Relaxed structures from a DFT study of the Ga vacancy at the threading edge (a-type) dislocation in GaN (P63mc)

They can include metastable forms and reference structures, such as a clean host or a free molecule. Learned potentials proposed many of the starting structures, and made any amorphous part.

The defect in the perfect supercell (Ga335N336, charge -3), relaxed in r2SCAN:
671
Lattice="17.5099 -19.2996 0 20.6935 19.2996 0 0 0 10.3674" pbc="T T T"
Ga 25.469 -9.19 -0.001
Ga 23.879 -6.432 0
Ga 27.063 -6.432 0
Ga 12.732 -3.677 0
Ga 15.917 -3.679 0.001
Ga 19.101 -3.679 0.001
Ga 22.286 -3.678 0.001
Ga 25.472 -3.675 0.001
Ga 14.325 -0.921 0.001
Ga 17.509 -0.921 0.002
Ga 20.694 -0.921 0.002
Ga 23.879 -0.92 0.002
Ga 27.065 -0.918 -0.001
Ga 12.735 1.837 0.001
Ga 15.918 1.837 0.003
Ga 19.102 1.837 0.003
Ga 22.285 1.837 0.003
Ga 25.468 1.838 0.001
Ga 11.141 4.595 0
Ga 14.326 4.595 0.002
Ga 17.51 4.595 0.003
Ga 20.694 4.595 0.003
Ga 23.878 4.595 0.002
Ga 27.063 4.595 -0.001
Ga 12.734 7.351 0.001
Ga 15.918 7.352 0.002
Ga 19.102 7.353 0.002
Ga 22.286 7.353 0.001
Ga 25.47 7.352 0
Ga 11.143 10.11 0
Ga 14.326 10.108 0
Ga 17.511 10.11 0
Ga 20.694 10.111 -0.001
Ga 23.877 10.11 -0.001
Ga 27.062 10.108 -0.001
N 15.908 -14.691 1.927
N 19.112 -14.691 1.927
N 22.296 -14.698 1.938
N 11.136 -11.942 1.948
N 14.316 -11.935 1.945
N 17.51 -11.941 1.934
N 20.704 -11.935 1.945
N 23.885 -11.941 1.948
N 15.917 -9.186 1.948
N 19.104 -9.186 1.948
N 6.369 -3.678 1.947
N 31.834 -3.679 1.948
N 1.598 -0.934 1.927
N 4.78 -0.921 1.934
N 7.963 -0.919 1.948
N 30.24 -0.919 1.948
N 33.423 -0.922 1.934
N 36.605 -0.934 1.927
N 3.2 1.841 1.927
N 6.383 1.842 1.945
N 31.821 1.841 1.945
N 35.004 1.841 1.927
N 7.968 4.599 1.948
N 30.236 4.598 1.948
N 33.418 4.602 1.938
N 19.101 12.857 1.949
N 22.285 12.857 1.948
N 17.505 15.608 1.945
N 20.693 15.611 1.938
N 23.881 15.609 1.945
N 9.548 -9.188 1.952
N 12.73 -9.183 1.95
N 22.291 -9.182 1.951
N 25.473 -9.186 1.953
N 7.959 -6.433 1.952
N 11.141 -6.43 1.952
N 14.326 -6.43 1.952
N 17.51 -6.43 1.952
N 20.695 -6.43 1.953
N 23.88 -6.429 1.954
N 27.062 -6.432 1.954
N 30.244 -6.435 1.953
N 9.552 -3.675 1.951
N 12.736 -3.675 1.954
N 15.919 -3.675 1.954
N 19.102 -3.675 1.955
N 22.285 -3.675 1.955
N 25.469 -3.675 1.954
N 28.651 -3.676 1.952
N 11.146 -0.919 1.953
N 14.328 -0.919 1.955
N 17.511 -0.919 1.956
N 20.693 -0.919 1.956
N 23.876 -0.919 1.955
N 27.058 -0.919 1.953
N 9.56 1.839 1.951
N 12.74 1.838 1.954
N 15.92 1.837 1.956
N 19.102 1.837 1.956
N 22.283 1.837 1.956
N 25.464 1.838 1.954
N 28.644 1.839 1.951
N 11.148 4.596 1.953
N 14.329 4.594 1.955
N 17.511 4.593 1.956
N 20.692 4.593 1.956
N 23.874 4.594 1.955
N 27.055 4.595 1.953
N 15.919 7.349 1.955
N 19.101 7.348 1.955
N 22.284 7.349 1.955
N 9.556 7.355 1.952
N 12.737 7.351 1.955
N 25.466 7.35 1.954
N 28.648 7.353 1.952
N 11.145 10.11 1.954
N 14.326 10.105 1.954
N 17.509 10.103 1.953
N 20.693 10.103 1.953
N 23.876 10.104 1.953
N 27.06 10.107 1.953
N 15.915 12.858 1.951
N 25.471 12.859 1.95
N 17.51 -17.461 2.086
Ga 17.51 -15.669 2.526
Ga 1.552 0.942 2.526
Ga 36.651 0.942 2.526
Ga 14.343 -15.633 2.558
Ga 20.677 -15.633 2.559
Ga 12.74 -12.873 2.581
Ga 15.92 -12.882 2.566
Ga 19.099 -12.882 2.567
Ga 22.28 -12.873 2.581
Ga 11.144 -10.112 2.588
Ga 14.326 -10.115 2.586
Ga 17.509 -10.124 2.581
Ga 20.693 -10.115 2.587
Ga 23.876 -10.112 2.589
Ga 27.06 -10.11 2.591
Ga 9.549 -7.351 2.59
Ga 12.733 -7.353 2.59
Ga 15.918 -7.36 2.589
Ga 19.101 -7.36 2.589
Ga 22.286 -7.354 2.591
Ga 25.47 -7.352 2.592
Ga 28.655 -7.35 2.592
Ga 4.77 -4.592 2.586
Ga 7.952 -4.591 2.588
Ga 11.138 -4.594 2.591
Ga 14.325 -4.598 2.592
Ga 17.509 -4.6 2.592
Ga 20.694 -4.599 2.593
Ga 23.879 -4.595 2.593
Ga 27.065 -4.593 2.592
Ga 30.251 -4.591 2.589
Ga 3.171 -1.828 2.566
Ga 6.353 -1.83 2.581
Ga 9.543 -1.835 2.589
Ga 12.731 -1.839 2.592
Ga 15.917 -1.84 2.594
Ga 19.102 -1.841 2.594
Ga 22.287 -1.839 2.594
Ga 25.473 -1.837 2.593
Ga 28.66 -1.835 2.589
Ga 31.85 -1.83 2.581
Ga 35.033 -1.828 2.566
Ga 4.76 0.925 2.567
Ga 7.953 0.922 2.587
Ga 11.14 0.919 2.592
Ga 14.325 0.918 2.594
Ga 17.51 0.918 2.595
Ga 20.694 0.918 2.595
Ga 23.878 0.919 2.594
Ga 27.064 0.92 2.592
Ga 30.251 0.922 2.587
Ga 33.444 0.926 2.566
Ga 6.358 3.675 2.581
Ga 9.546 3.676 2.589
Ga 12.733 3.676 2.593
Ga 15.917 3.676 2.594
Ga 19.102 3.676 2.595
Ga 22.286 3.676 2.594
Ga 25.471 3.676 2.592
Ga 28.657 3.677 2.589
Ga 31.845 3.676 2.581
Ga 7.956 6.432 2.588
Ga 11.141 6.433 2.592
Ga 14.326 6.433 2.594
Ga 17.51 6.434 2.594
Ga 20.694 6.434 2.594
Ga 23.878 6.434 2.593
Ga 27.063 6.433 2.591
Ga 30.248 6.432 2.587
Ga 12.735 9.191 2.593
Ga 15.919 9.192 2.593
Ga 19.102 9.192 2.592
Ga 22.285 9.192 2.592
Ga 25.469 9.191 2.591
Ga 28.653 9.19 2.591
Ga 14.328 11.949 2.591
Ga 27.059 11.949 2.59
Ga 17.512 11.951 2.589
Ga 20.694 11.952 2.588
Ga 23.875 11.951 2.588
Ga 15.924 14.708 2.587
Ga 19.105 14.713 2.581
Ga 22.282 14.713 2.581
Ga 20.694 17.481 2.558
N 14.319 -15.619 4.513
N 17.51 -15.591 4.522
N 20.701 -15.618 4.513
N 12.729 -12.862 4.535
N 15.914 -12.852 4.522
N 19.106 -12.852 4.522
N 22.291 -12.861 4.535
N 11.139 -10.106 4.542
N 14.323 -10.101 4.54
N 17.51 -10.104 4.536
N 20.698 -10.101 4.54
N 23.881 -10.105 4.542
N 27.063 -10.108 4.545
N 9.55 -7.351 4.544
N 28.653 -7.352 4.545
N 12.733 -7.348 4.544
N 15.918 -7.348 4.543
N 19.103 -7.348 4.543
N 22.288 -7.347 4.545
N 25.471 -7.35 4.545
N 4.779 -4.602 4.539
N 7.96 -4.596 4.542
N 11.143 -4.593 4.545
N 14.326 -4.593 4.545
N 17.51 -4.593 4.546
N 20.694 -4.593 4.546
N 23.878 -4.593 4.546
N 27.061 -4.594 4.545
N 30.243 -4.597 4.543
N 3.193 -1.849 4.522
N 6.371 -1.839 4.536
N 9.553 -1.838 4.543
N 12.736 -1.837 4.546
N 15.919 -1.837 4.547
N 19.102 -1.838 4.548
N 22.285 -1.837 4.548
N 25.468 -1.837 4.546
N 28.65 -1.838 4.543
N 31.833 -1.84 4.537
N 35.01 -1.849 4.522
N 1.619 0.904 4.522
N 4.79 0.917 4.522
N 7.967 0.919 4.54
N 11.148 0.919 4.545
N 14.329 0.919 4.547
N 17.511 0.918 4.548
N 20.693 0.918 4.548
N 23.875 0.919 4.547
N 27.056 0.919 4.545
N 30.236 0.919 4.54
N 33.414 0.916 4.522
N 36.584 0.903 4.522
N 6.374 3.679 4.535
N 9.556 3.677 4.543
N 12.738 3.676 4.546
N 15.919 3.675 4.548
N 19.102 3.675 4.548
N 22.284 3.675 4.548
N 25.466 3.676 4.546
N 28.648 3.677 4.542
N 31.83 3.678 4.535
N 7.964 6.436 4.542
N 11.146 6.434 4.545
N 14.328 6.432 4.547
N 17.51 6.431 4.547
N 20.693 6.431 4.547
N 23.875 6.431 4.546
N 27.058 6.433 4.545
N 30.24 6.435 4.541
N 12.735 9.189 4.546
N 15.918 9.187 4.546
N 19.101 9.186 4.545
N 22.285 9.186 4.545
N 25.468 9.188 4.545
N 28.651 9.19 4.544
N 14.325 11.943 4.545
N 17.509 11.942 4.543
N 20.693 11.942 4.542
N 23.877 11.943 4.542
N 27.062 11.944 4.543
N 15.914 14.697 4.54
N 19.1 14.697 4.535
N 22.286 14.698 4.535
N 20.693 17.453 4.513
Ga 17.51 -17.461 5.109
Ga 15.926 -14.712 5.16
Ga 19.094 -14.712 5.16
Ga 22.271 -14.712 5.171
Ga 11.149 -11.951 5.178
Ga 14.333 -11.955 5.175
Ga 17.51 -11.962 5.173
Ga 20.686 -11.955 5.175
Ga 23.871 -11.952 5.179
Ga 9.552 -9.191 5.182
Ga 12.736 -9.193 5.181
Ga 15.92 -9.199 5.178
Ga 19.099 -9.199 5.179
Ga 22.283 -9.194 5.181
Ga 25.467 -9.192 5.183
Ga 7.957 -6.43 5.182
Ga 11.141 -6.433 5.183
Ga 14.326 -6.437 5.182
Ga 17.509 -6.439 5.182
Ga 20.692 -6.438 5.183
Ga 23.878 -6.434 5.184
Ga 27.062 -6.432 5.184
Ga 30.247 -6.43 5.183
Ga 6.361 -3.67 5.178
Ga 9.546 -3.674 5.181
Ga 12.732 -3.677 5.184
Ga 15.917 -3.679 5.185
Ga 19.101 -3.68 5.185
Ga 22.286 -3.678 5.185
Ga 25.472 -3.676 5.185
Ga 28.658 -3.673 5.182
Ga 31.843 -3.669 5.179
Ga 1.589 -0.908 5.16
Ga 4.762 -0.911 5.173
Ga 7.95 -0.917 5.178
Ga 11.138 -0.919 5.183
Ga 14.324 -0.921 5.185
Ga 17.509 -0.921 5.186
Ga 20.694 -0.921 5.186
Ga 23.879 -0.92 5.186
Ga 27.066 -0.918 5.183
Ga 30.254 -0.916 5.179
Ga 33.442 -0.911 5.173
Ga 36.614 -0.908 5.16
Ga 3.173 1.835 5.16
Ga 6.356 1.836 5.175
Ga 9.546 1.837 5.181
Ga 12.732 1.837 5.185
Ga 15.917 1.837 5.186
Ga 19.102 1.837 5.187
Ga 22.286 1.837 5.186
Ga 25.472 1.838 5.185
Ga 28.658 1.838 5.181
Ga 31.848 1.836 5.175
Ga 35.031 1.836 5.16
Ga 7.951 4.592 5.179
Ga 11.139 4.594 5.183
Ga 14.325 4.595 5.186
Ga 17.51 4.595 5.186
Ga 20.694 4.595 5.186
Ga 23.879 4.595 5.185
Ga 27.065 4.595 5.183
Ga 30.253 4.593 5.179
Ga 33.442 4.588 5.17
Ga 9.547 7.351 5.183
Ga 12.733 7.352 5.185
Ga 15.918 7.353 5.186
Ga 19.102 7.354 5.185
Ga 22.286 7.354 5.185
Ga 25.471 7.353 5.184
Ga 28.656 7.351 5.182
Ga 11.143 10.11 5.184
Ga 14.327 10.111 5.184
Ga 17.511 10.113 5.184
Ga 20.694 10.114 5.183
Ga 23.877 10.113 5.183
Ga 27.062 10.11 5.183
Ga 15.92 12.871 5.181
Ga 19.103 12.875 5.179
Ga 22.285 12.875 5.179
Ga 25.467 12.871 5.181
Ga 17.514 15.634 5.175
Ga 20.694 15.64 5.17
Ga 23.874 15.634 5.175
N 17.51 -17.461 7.07
N 15.899 -14.697 7.096
N 19.121 -14.697 7.096
N 22.298 -14.697 7.122
N 11.136 -11.942 7.131
N 14.322 -11.941 7.125
N 17.51 -11.949 7.125
N 20.698 -11.941 7.126
N 23.884 -11.941 7.131
N 9.548 -9.187 7.135
N 12.731 -9.185 7.133
N 15.918 -9.188 7.132
N 19.102 -9.188 7.132
N 22.29 -9.184 7.134
N 25.473 -9.186 7.136
N 7.959 -6.432 7.135
N 11.142 -6.43 7.136
N 14.326 -6.431 7.136
N 17.51 -6.431 7.136
N 20.694 -6.431 7.137
N 23.879 -6.43 7.137
N 27.062 -6.432 7.137
N 30.244 -6.434 7.136
N 6.368 -3.676 7.131
N 9.551 -3.675 7.135
N 12.735 -3.675 7.137
N 15.919 -3.675 7.138
N 19.102 -3.675 7.139
N 22.285 -3.675 7.139
N 25.469 -3.675 7.138
N 28.652 -3.676 7.136
N 31.835 -3.677 7.132
N 1.588 -0.938 7.096
N 4.773 -0.917 7.125
N 7.961 -0.919 7.132
N 11.145 -0.919 7.136
N 14.328 -0.919 7.139
N 17.511 -0.919 7.14
N 20.693 -0.919 7.14
N 23.876 -0.919 7.139
N 27.059 -0.919 7.137
N 30.243 -0.919 7.132
N 33.43 -0.918 7.125
N 36.616 -0.939 7.096
N 6.375 1.839 7.126
N 9.558 1.839 7.134
N 12.739 1.838 7.138
N 15.92 1.837 7.139
N 19.102 1.837 7.14
N 22.283 1.837 7.139
N 25.465 1.838 7.138
N 28.646 1.839 7.134
N 31.829 1.839 7.126
N 3.199 1.852 7.096
N 35.005 1.852 7.096
N 7.968 4.598 7.131
N 11.148 4.596 7.137
N 14.329 4.594 7.139
N 17.511 4.593 7.14
N 20.693 4.593 7.14
N 23.874 4.594 7.139
N 27.056 4.595 7.136
N 30.236 4.598 7.131
N 33.416 4.603 7.122
N 15.919 7.35 7.139
N 19.101 7.349 7.139
N 22.284 7.349 7.138
N 9.556 7.355 7.136
N 12.737 7.351 7.138
N 25.467 7.35 7.137
N 28.648 7.353 7.135
N 11.145 10.11 7.137
N 14.326 10.106 7.137
N 17.509 10.104 7.137
N 20.693 10.104 7.136
N 23.877 10.105 7.136
N 27.06 10.107 7.136
N 15.916 12.86 7.134
N 19.1 12.858 7.131
N 22.286 12.858 7.131
N 25.47 12.861 7.133
N 17.507 15.617 7.126
N 20.693 15.609 7.122
N 23.88 15.617 7.125
Ga 14.339 -15.63 7.758
Ga 17.51 -15.648 7.79
Ga 20.681 -15.63 7.758
Ga 12.741 -12.872 7.766
Ga 15.921 -12.895 7.777
Ga 19.098 -12.895 7.778
Ga 22.279 -12.872 7.766
Ga 11.144 -10.111 7.772
Ga 14.327 -10.119 7.77
Ga 17.509 -10.128 7.77
Ga 20.692 -10.119 7.771
Ga 23.876 -10.112 7.773
Ga 27.06 -10.109 7.775
Ga 9.548 -7.351 7.774
Ga 12.733 -7.354 7.774
Ga 15.918 -7.361 7.774
Ga 19.101 -7.361 7.774
Ga 22.286 -7.355 7.775
Ga 25.47 -7.352 7.776
Ga 28.655 -7.35 7.776
Ga 4.767 -4.589 7.77
Ga 7.951 -4.59 7.773
Ga 11.138 -4.594 7.775
Ga 14.324 -4.598 7.776
Ga 17.509 -4.6 7.776
Ga 20.694 -4.599 7.777
Ga 23.879 -4.595 7.777
Ga 27.066 -4.593 7.776
Ga 30.252 -4.59 7.774
Ga 3.16 -1.82 7.777
Ga 6.35 -1.828 7.77
Ga 9.542 -1.835 7.774
Ga 12.73 -1.839 7.776
Ga 15.916 -1.841 7.777
Ga 19.102 -1.841 7.778
Ga 22.287 -1.839 7.778
Ga 25.473 -1.837 7.777
Ga 28.662 -1.834 7.774
Ga 31.854 -1.828 7.77
Ga 35.043 -1.82 7.777
Ga 1.57 0.932 7.79
Ga 4.748 0.93 7.777
Ga 7.949 0.923 7.771
Ga 11.139 0.919 7.775
Ga 14.325 0.918 7.777
Ga 17.509 0.918 7.778
Ga 20.694 0.918 7.778
Ga 23.879 0.919 7.777
Ga 27.065 0.92 7.775
Ga 30.255 0.923 7.771
Ga 33.455 0.931 7.777
Ga 36.633 0.932 7.79
Ga 6.359 3.674 7.766
Ga 9.546 3.676 7.773
Ga 12.732 3.675 7.776
Ga 15.917 3.676 7.778
Ga 19.102 3.676 7.778
Ga 22.286 3.676 7.778
Ga 25.471 3.676 7.776
Ga 28.657 3.676 7.773
Ga 31.845 3.674 7.766
Ga 7.955 6.431 7.771
Ga 11.141 6.433 7.775
Ga 14.326 6.433 7.777
Ga 17.51 6.434 7.777
Ga 20.694 6.434 7.777
Ga 23.878 6.434 7.776
Ga 27.063 6.433 7.775
Ga 30.249 6.432 7.771
Ga 12.735 9.191 7.776
Ga 15.919 9.192 7.776
Ga 19.102 9.193 7.775
Ga 22.285 9.193 7.775
Ga 25.469 9.191 7.775
Ga 28.653 9.19 7.774
Ga 14.329 11.95 7.775
Ga 27.058 11.95 7.773
Ga 17.512 11.951 7.773
Ga 20.694 11.952 7.771
Ga 23.876 11.951 7.772
Ga 15.927 14.711 7.771
Ga 19.104 14.713 7.766
Ga 22.284 14.713 7.766
Ga 20.694 17.477 7.758
N 17.51 -15.42 9.627
N 1.767 0.818 9.627
N 36.435 0.818 9.626
N 14.31 -15.614 9.706
N 20.71 -15.613 9.706
N 12.721 -12.857 9.719
N 22.299 -12.856 9.719
N 15.888 -12.827 9.719
N 19.132 -12.827 9.719
N 11.137 -10.103 9.726
N 14.314 -10.089 9.722
N 17.51 -10.1 9.721
N 20.706 -10.088 9.722
N 23.884 -10.102 9.726
N 27.065 -10.107 9.728
N 9.549 -7.35 9.727
N 28.653 -7.352 9.729
N 12.73 -7.343 9.727
N 15.917 -7.347 9.727
N 19.103 -7.347 9.727
N 22.291 -7.342 9.728
N 25.472 -7.348 9.729
N 4.786 -4.615 9.722
N 7.961 -4.596 9.726
N 11.142 -4.591 9.728
N 14.327 -4.592 9.729
N 17.51 -4.593 9.73
N 20.694 -4.592 9.73
N 23.879 -4.591 9.73
N 27.06 -4.594 9.729
N 30.242 -4.598 9.727
N 3.202 -1.883 9.719
N 35.001 -1.884 9.719
N 6.374 -1.841 9.721
N 9.555 -1.837 9.726
N 12.737 -1.837 9.729
N 15.919 -1.837 9.731
N 19.102 -1.837 9.731
N 22.285 -1.837 9.731
N 25.467 -1.837 9.73
N 28.648 -1.839 9.727
N 31.829 -1.842 9.721
N 4.824 0.927 9.719
N 7.982 0.92 9.722
N 11.153 0.919 9.728
N 14.331 0.919 9.731
N 17.511 0.918 9.732
N 20.692 0.918 9.732
N 23.873 0.919 9.731
N 27.05 0.919 9.728
N 30.221 0.919 9.722
N 33.379 0.926 9.719
N 6.383 3.684 9.719
N 9.56 3.678 9.726
N 12.739 3.676 9.73
N 15.92 3.675 9.731
N 19.102 3.674 9.732
N 22.283 3.674 9.731
N 25.464 3.676 9.73
N 28.644 3.678 9.726
N 31.821 3.683 9.719
N 7.969 6.439 9.725
N 11.147 6.434 9.729
N 14.328 6.431 9.73
N 17.51 6.43 9.731
N 20.692 6.43 9.731
N 23.875 6.431 9.73
N 27.056 6.433 9.728
N 30.236 6.437 9.724
N 12.735 9.187 9.729
N 15.918 9.185 9.73
N 19.101 9.184 9.729
N 22.285 9.184 9.729
N 25.468 9.187 9.728
N 28.65 9.19 9.727
N 14.322 11.938 9.728
N 17.508 11.938 9.726
N 20.693 11.936 9.725
N 23.878 11.938 9.726
N 27.064 11.94 9.726
N 15.907 14.684 9.722
N 19.1 14.688 9.719
N 22.286 14.688 9.719
N 20.693 17.442 9.706
Ga 15.954 -14.742 10.332
Ga 19.065 -14.742 10.332
Ga 17.51 -11.975 10.342
Ga 1.577 -0.868 10.332
Ga 4.751 -0.905 10.342
Ga 33.453 -0.905 10.342
Ga 36.626 -0.868 10.332
Ga 3.133 1.826 10.332
Ga 35.071 1.826 10.332
Ga 22.272 -14.712 10.351
Ga 23.875 -11.95 10.362
Ga 11.145 -11.95 10.361
Ga 14.323 -11.944 10.357
Ga 20.697 -11.944 10.357
Ga 9.55 -9.19 10.365
Ga 12.732 -9.187 10.364
Ga 15.919 -9.2 10.36
Ga 19.1 -9.2 10.36
Ga 22.288 -9.188 10.364
Ga 7.956 -6.43 10.365
Ga 11.14 -6.431 10.366
Ga 14.326 -6.436 10.366
Ga 17.509 -6.439 10.365
Ga 20.693 -6.437 10.366
Ga 30.247 -6.43 10.366
Ga 6.359 -3.67 10.36
Ga 9.546 -3.673 10.365
Ga 28.658 -3.673 10.365
Ga 31.845 -3.67 10.36
Ga 7.949 -0.915 10.36
Ga 11.139 -0.919 10.366
Ga 30.254 -0.915 10.36
Ga 6.371 1.84 10.358
Ga 9.553 1.838 10.365
Ga 28.651 1.839 10.365
Ga 31.833 1.84 10.357
Ga 7.955 4.595 10.362
Ga 30.249 4.595 10.362
Ga 33.441 4.588 10.351
Ga 9.55 7.352 10.366
Ga 28.654 7.352 10.365
Ga 15.917 12.864 10.365
Ga 19.104 12.87 10.362
Ga 22.284 12.87 10.362
Ga 25.47 12.864 10.364
Ga 17.509 15.619 10.358
Ga 20.694 15.639 10.351
Ga 23.878 15.619 10.357
